Relaxed point defects in Y5Pb3 (P63/mcm)

Each is one defect in a periodic cell, named by the atoms that it adds and removes. Nearby atoms may have rearranged, and its site needn't be the most stable one. Unless it was free, the lattice is the bulk crystal's, which may come from another functional.

One Y vacancy (Pb18Y29), relaxed in r2SCAN+rVV10:
47
Lattice="8.9994 0 -6.6214 -4.4997 7.7937 -6.6214 4.4997 7.7937 6.6214" pbc="T T T"
Pb -0.954 7.781 -8.265
Y 2.361 7.796 -8.284
Y 5.584 9.646 -8.304
Pb 7.206 12.524 -8.327
Pb 7.193 3.074 -8.23
Y 5.607 5.917 -8.224
Y 0 5.196 -6.562
Y 0.036 10.371 -6.621
Y 7.928 1.897 -5.019
Pb 6.259 4.693 -5.013
Y 6.678 7.773 -5.019
Pb 9.934 7.821 -5.013
Y 3.428 9.645 -4.959
Pb 6.262 10.871 -4.977
Pb 1.784 12.523 -4.977
Y 7.932 13.734 -4.959
Pb 1.756 3.085 -4.916
Y 3.438 5.928 -4.939
Y -2.353 7.807 -4.939
Pb 0.95 7.772 -4.916
Y 8.999 5.196 -3.542
Y 4.5 2.584 -3.311
Y 0.012 10.399 -3.311
Y 8.987 10.399 -3.311
Y 4.5 12.99 -3.311
Y 0 5.196 -3.079
Pb 7.243 3.085 -1.705
Y 5.561 5.928 -1.683
Pb 8.05 7.772 -1.705
Y 11.353 7.807 -1.683
Y 5.571 9.645 -1.663
Y 1.067 13.734 -1.663
Y 1.072 1.897 -1.602
Pb 2.741 4.693 -1.609
Pb -0.935 7.821 -1.609
Y 2.321 7.773 -1.602
Pb 2.738 10.871 -1.644
Pb 7.216 12.523 -1.644
Y 8.999 5.196 -0.059
Y 0 10.433 0
Y 8.963 10.371 0
Pb 1.806 3.074 1.609
Y 3.393 5.917 1.602
Pb 9.953 7.781 1.644
Y 6.638 7.796 1.663
Y 3.415 9.646 1.683
Pb 1.794 12.524 1.705

One Pb vacancy (Pb17Y30, net moment 5.9 μB), relaxed in r2SCAN+rVV10:
47
Lattice="8.9994 0 -6.6214 -4.4997 7.7937 -6.6214 4.4997 7.7937 6.6214" pbc="T T T"
Y 2.357 7.794 -8.371
Pb 7.226 3.075 -8.3
Y 5.58 5.931 -8.285
Y 5.58 9.657 -8.285
Pb 7.226 12.512 -8.3
Pb -0.931 7.794 -8.234
Y 4.496 2.606 -6.619
Y 0.059 5.248 -6.605
Y 8.982 5.178 -6.625
Y 0.059 10.339 -6.605
Y 8.982 10.41 -6.625
Y 4.496 12.981 -6.619
Y 7.93 1.872 -4.978
Pb 1.774 3.059 -4.965
Pb 6.23 4.745 -4.967
Y 3.323 5.973 -4.963
Y -2.325 7.794 -4.963
Y 6.618 7.794 -4.976
Pb 9.94 7.794 -4.972
Y 3.323 9.614 -4.963
Pb 6.23 10.842 -4.967
Pb 1.774 12.528 -4.965
Y 7.93 13.715 -4.978
Y 4.488 2.622 -3.301
Y 0.058 5.236 -3.317
Y 8.989 5.201 -3.32
Y 0.058 10.351 -3.317
Y 8.989 10.387 -3.32
Y 4.488 12.965 -3.301
Y 1.079 1.864 -1.651
Pb 7.234 3.072 -1.672
Pb -0.931 7.794 -1.698
Pb 8.042 7.794 -1.654
Y 11.341 7.794 -1.654
Pb 7.234 12.516 -1.672
Y 1.079 13.723 -1.651
Pb 2.737 4.713 -1.61
Y 5.578 5.927 -1.648
Y 2.36 7.794 -1.562
Y 5.578 9.66 -1.648
Pb 2.737 10.874 -1.61
Pb 1.792 3.069 1.658
Y 3.419 5.921 1.668
Y 6.658 7.794 1.667
Pb 9.958 7.794 1.655
Y 3.419 9.666 1.668
Pb 1.792 12.518 1.658
